Relaxed structures: R-3m NaTmS2(0001) on Pna21 MgGeN2(100)

8 cells of NaTmS2(0001) on 3 of MgGeN2(100), with [1-100] along [010]; the film is strained by −0.6% and −2.3% in the plane and +1.2% along its normal. The learned potential PET-MAD placed the film on the substrate, for up to three pairs of terminations. DFT then relaxed up to 6 Å on each side of the interface, with the rest of the substrate held and the rest of the film rigid, and the same atoms of each slab alone.

The interface (42 Ge, 42 Mg, 84 N, 24 Na, 48 S and 24 Tm atoms), relaxed in r2SCAN+rVV10:
264
Lattice="0 6.5931 0 -15.4853 0 0 0 0 51.84" pbc="T T F"
N -14.993 5.69 6.647
N -9.832 5.69 6.647
N -4.67 5.69 6.647
Mg -13.004 5.778 6.742
Mg -7.842 5.778 6.742
Mg -2.68 5.778 6.742
N -14.796 2.592 6.941
N -9.634 2.592 6.941
N -4.472 2.592 6.941
Ge -13.063 2.523 7.169
Ge -7.901 2.523 7.169
Ge -2.739 2.523 7.169
N -12.194 4.041 7.503
N -7.032 4.041 7.503
N -1.87 4.041 7.503
Ge -15.469 4.23 7.531
Ge -10.307 4.23 7.531
Ge -5.145 4.23 7.531
Mg -10.327 0.777 7.586
Mg -5.166 0.777 7.586
Mg -0.004 0.777 7.586
N -12.405 0.938 7.734
N -7.243 0.938 7.734
N -2.082 0.938 7.734
N -15.011 4.229 9.399
N -9.85 4.229 9.399
N -4.688 4.229 9.399
Mg -12.905 4.145 9.528
Mg -7.743 4.145 9.528
Mg -2.581 4.145 9.528
N -14.8 0.701 9.61
N -9.638 0.701 9.61
N -4.476 0.701 9.61
Ge -12.958 0.809 9.574
Ge -7.796 0.809 9.574
Ge -2.635 0.809 9.574
Ge -10.341 5.75 10.34
Ge -5.18 5.75 10.34
Ge -0.018 5.75 10.34
N -12.203 5.895 10.283
N -7.042 5.895 10.283
N -1.88 5.895 10.283
Mg -10.324 2.481 10.394
Mg -5.163 2.481 10.394
Mg -0.001 2.481 10.394
N -12.422 2.346 10.481
N -7.26 2.346 10.481
N -2.099 2.346 10.481
N -14.997 5.648 12.136
N -9.835 5.648 12.136
N -4.673 5.648 12.136
Mg -12.905 5.781 12.219
Mg -7.743 5.781 12.219
Mg -2.581 5.781 12.219
Ge -12.945 2.467 12.281
Ge -7.783 2.467 12.281
Ge -2.621 2.467 12.281
N -14.804 2.59 12.356
N -9.642 2.59 12.356
N -4.48 2.59 12.356
N -12.223 4.004 13.016
N -7.061 4.004 13.016
N -1.899 4.004 13.016
Ge -10.364 4.126 13.091
Ge -5.202 4.126 13.091
Ge -0.04 4.126 13.091
Mg -10.324 0.812 13.153
Mg -5.162 0.812 13.153
Mg 0 0.812 13.153
N -12.416 0.945 13.236
N -7.254 0.945 13.236
N -2.093 0.945 13.236
N -14.997 4.242 14.882
N -9.835 4.242 14.882
N -4.673 4.242 14.882
Ge -12.945 0.83 15.027
Ge -7.783 0.83 15.027
Ge -2.621 0.83 15.027
Mg -12.905 4.109 14.965
Mg -7.743 4.109 14.965
Mg -2.581 4.109 14.965
N -14.804 0.707 15.102
N -9.642 0.707 15.102
N -4.48 0.707 15.102
Ge -10.364 5.763 15.836
Ge -5.202 5.763 15.836
Ge -0.04 5.763 15.836
N -12.223 5.886 15.761
N -7.061 5.886 15.761
N -1.899 5.886 15.761
Mg -10.324 2.484 15.898
Mg -5.162 2.484 15.898
Mg 0 2.484 15.898
N -12.416 2.351 15.981
N -7.254 2.351 15.981
N -2.093 2.351 15.981
N -14.997 5.648 17.627
N -9.835 5.648 17.627
N -4.673 5.648 17.627
Mg -12.905 5.781 17.71
Mg -7.743 5.781 17.71
Mg -2.581 5.781 17.71
Ge -12.945 2.467 17.772
Ge -7.783 2.467 17.772
Ge -2.621 2.467 17.772
N -14.804 2.59 17.847
N -9.642 2.59 17.847
N -4.48 2.59 17.847
N -12.223 4.004 18.507
N -7.061 4.004 18.507
N -1.899 4.004 18.507
Mg -10.324 0.812 18.644
Mg -5.162 0.812 18.644
Mg 0 0.812 18.644
Ge -10.364 4.126 18.582
Ge -5.202 4.126 18.582
Ge -0.04 4.126 18.582
N -12.416 0.945 18.727
N -7.254 0.945 18.727
N -2.093 0.945 18.727
N -15.022 4.254 20.386
N -9.838 4.254 20.387
N -4.684 4.251 20.409
Ge -12.939 0.836 20.503
Ge -7.764 0.825 20.507
Ge -2.615 0.835 20.529
Mg -12.921 4.136 20.456
Mg -7.735 4.127 20.457
Mg -2.587 4.143 20.481
N -14.801 0.712 20.576
N -9.623 0.706 20.579
N -4.474 0.699 20.599
N -12.224 5.9 21.24
Mg -10.348 2.449 21.34
Mg -0.033 2.451 21.349
Ge -10.38 5.798 21.305
Ge -5.217 5.791 21.343
Ge -0.061 5.801 21.301
N -7.063 5.892 21.269
N -1.908 5.91 21.309
N -12.436 2.377 21.385
N -7.24 2.364 21.388
Mg -5.13 2.446 21.412
N -2.145 2.38 21.453
N -14.912 5.662 23.091
N -9.861 5.687 23.143
Ge -12.874 2.366 23.211
Ge -7.759 2.353 23.179
N -4.673 5.689 23.202
Ge -2.504 2.357 23.319
N -14.76 2.561 23.348
N -9.637 2.554 23.345
Mg -12.829 5.83 23.283
Mg -7.797 5.796 23.28
Mg -2.561 5.875 23.414
N -4.436 2.505 23.544
Ge -10.471 4.085 23.704
Ge -0.1 4.108 23.686
Ge -5.313 4.081 23.774
N -12.216 3.982 23.876
N -7.067 3.966 23.852
N -1.848 4.008 23.945
Mg -15.341 0.749 24.237
N -7.419 0.928 24.172
N -12.405 0.958 24.181
N -1.887 0.986 24.265
Mg -5.455 0.747 24.423
Mg -10.347 0.813 24.406
Na -12.341 2.633 25.941
Na -7.975 2.619 25.877
Na -3.829 2.691 25.985
Na -0.863 2.665 26.043
S -10.142 1.473 27.118
S -6.059 1.478 27.262
S -8.193 4.815 27.297
S -14.179 1.487 27.363
S -12.113 4.823 27.368
S -0.485 4.849 27.449
S -4.288 4.855 27.369
S -2.39 1.474 27.68
Tm -8.183 0.395 28.74
Tm -12.1 0.403 28.789
Tm -10.141 3.745 28.771
Tm -6.252 3.733 28.807
Tm -14.022 3.733 28.885
Tm -4.332 0.395 28.988
Tm -0.453 0.394 29.02
Tm -2.391 3.744 29.013
S -12.037 2.6 30.317
S -8.209 2.592 30.263
S -10.119 5.948 30.277
S -4.394 2.65 30.441
S -13.948 5.925 30.426
S -6.33 5.912 30.363
S -0.428 2.648 30.482
S -2.411 5.918 30.526
Na -14.01 1.535 32.194
Na -10.139 1.535 32.194
Na -6.268 1.535 32.194
Na -2.397 1.535 32.194
Na -12.075 4.831 32.194
Na -8.204 4.831 32.194
Na -4.332 4.831 32.194
Na -0.461 4.831 32.194
S -12.075 0.428 33.993
S -8.204 0.428 33.993
S -4.332 0.428 33.993
S -0.461 0.428 33.993
S -14.01 3.724 33.993
S -10.139 3.724 33.993
S -6.268 3.724 33.993
S -2.397 3.724 33.993
Tm -12.075 2.634 35.51
Tm -8.204 2.634 35.51
Tm -4.332 2.634 35.51
Tm -0.461 2.634 35.51
Tm -14.01 5.93 35.51
Tm -10.139 5.93 35.51
Tm -6.268 5.93 35.51
Tm -2.397 5.93 35.51
S -14.011 1.543 37.026
S -10.139 1.543 37.026
S -6.268 1.543 37.026
S -2.397 1.543 37.026
S -12.075 4.84 37.026
S -8.204 4.84 37.026
S -4.332 4.84 37.026
S -0.461 4.84 37.026
Na -12.075 0.436 38.825
Na -8.204 0.436 38.825
Na -4.332 0.436 38.825
Na -0.461 0.436 38.825
Na -14.01 3.733 38.825
Na -10.139 3.733 38.825
Na -6.268 3.733 38.825
Na -2.397 3.733 38.825
S -12.076 2.653 40.621
S -8.205 2.653 40.621
S -4.333 2.653 40.621
S -0.462 2.653 40.621
S -14.011 5.92 40.612
S -10.14 5.92 40.612
S -6.269 5.92 40.612
S -2.397 5.92 40.612
Tm -14.013 1.534 42.162
Tm -10.142 1.534 42.162
Tm -6.271 1.534 42.162
Tm -2.399 1.534 42.162
Tm -12.077 4.867 42.19
Tm -8.206 4.867 42.19
Tm -4.334 4.867 42.19
Tm -0.463 4.867 42.19
S -12.076 0.453 43.721
S -8.204 0.453 43.721
S -4.333 0.453 43.721
S -0.462 0.453 43.721
S -14.011 3.763 43.758
S -10.14 3.763 43.758
S -6.268 3.763 43.758
S -2.397 3.763 43.758
Na -12.075 2.648 45.151
Na -8.204 2.648 45.151
Na -4.333 2.648 45.151
Na -0.461 2.648 45.151

The strained slab of R-3m NaTmS2(0001) alone (24 Na, 48 S and 24 Tm atoms), relaxed in r2SCAN+rVV10:
96
Lattice="0 6.5931 0 -15.4853 0 0 0 0 33.6" pbc="T T F"
Na -12.082 2.627 7.239
Na -8.211 2.627 7.239
Na -4.34 2.627 7.239
Na -0.468 2.627 7.239
S -14.018 1.508 8.632
S -10.146 1.508 8.632
S -6.275 1.508 8.632
S -2.404 1.508 8.632
S -12.082 4.825 8.668
S -8.211 4.825 8.668
S -4.34 4.825 8.668
S -0.468 4.825 8.668
Tm -12.082 0.407 10.158
Tm -8.211 0.407 10.158
Tm -4.34 0.407 10.158
Tm -0.468 0.407 10.158
Tm -14.018 3.746 10.173
Tm -10.147 3.746 10.173
Tm -6.275 3.746 10.173
Tm -2.404 3.746 10.173
S -12.082 2.622 11.674
S -8.211 2.622 11.674
S -4.34 2.622 11.674
S -0.468 2.622 11.674
S -14.018 5.945 11.681
S -10.147 5.945 11.681
S -6.275 5.945 11.681
S -2.404 5.945 11.681
Na -14.018 1.544 13.483
Na -10.147 1.544 13.483
Na -6.276 1.544 13.483
Na -2.404 1.544 13.483
Na -12.083 4.84 13.483
Na -8.211 4.84 13.483
Na -4.34 4.84 13.483
Na -0.469 4.84 13.483
S -12.083 0.437 15.283
S -8.211 0.437 15.283
S -4.34 0.437 15.283
S -0.469 0.437 15.283
S -14.018 3.733 15.283
S -10.147 3.733 15.283
S -6.276 3.733 15.283
S -2.404 3.733 15.283
Tm -12.083 2.643 16.8
Tm -8.211 2.643 16.8
Tm -4.34 2.643 16.8
Tm -0.469 2.643 16.8
Tm -14.018 5.939 16.8
Tm -10.147 5.939 16.8
Tm -6.276 5.939 16.8
Tm -2.404 5.939 16.8
S -14.018 1.552 18.316
S -10.147 1.552 18.316
S -6.276 1.552 18.316
S -2.404 1.552 18.316
S -12.083 4.848 18.316
S -8.211 4.848 18.316
S -4.34 4.848 18.316
S -0.469 4.848 18.316
Na -12.083 0.445 20.115
Na -8.211 0.445 20.115
Na -4.34 0.445 20.115
Na -0.469 0.445 20.115
Na -14.018 3.741 20.115
Na -10.147 3.741 20.115
Na -6.276 3.741 20.115
Na -2.404 3.741 20.115
S -12.084 2.662 21.91
S -8.212 2.662 21.91
S -4.341 2.662 21.91
S -0.47 2.662 21.91
S -14.019 5.929 21.901
S -10.148 5.929 21.901
S -6.276 5.929 21.901
S -2.405 5.929 21.901
Tm -14.021 1.543 23.452
Tm -10.15 1.543 23.452
Tm -6.278 1.543 23.452
Tm -2.407 1.543 23.452
Tm -12.085 4.876 23.479
Tm -8.213 4.876 23.479
Tm -4.342 4.876 23.479
Tm -0.471 4.876 23.479
S -12.083 0.462 25.011
S -8.212 0.462 25.011
S -4.341 0.462 25.011
S -0.469 0.462 25.011
S -14.019 3.772 25.048
S -10.147 3.772 25.048
S -6.276 3.772 25.048
S -2.405 3.772 25.048
Na -12.083 2.657 26.441
Na -8.212 2.657 26.441
Na -4.34 2.657 26.441
Na -0.469 2.657 26.441
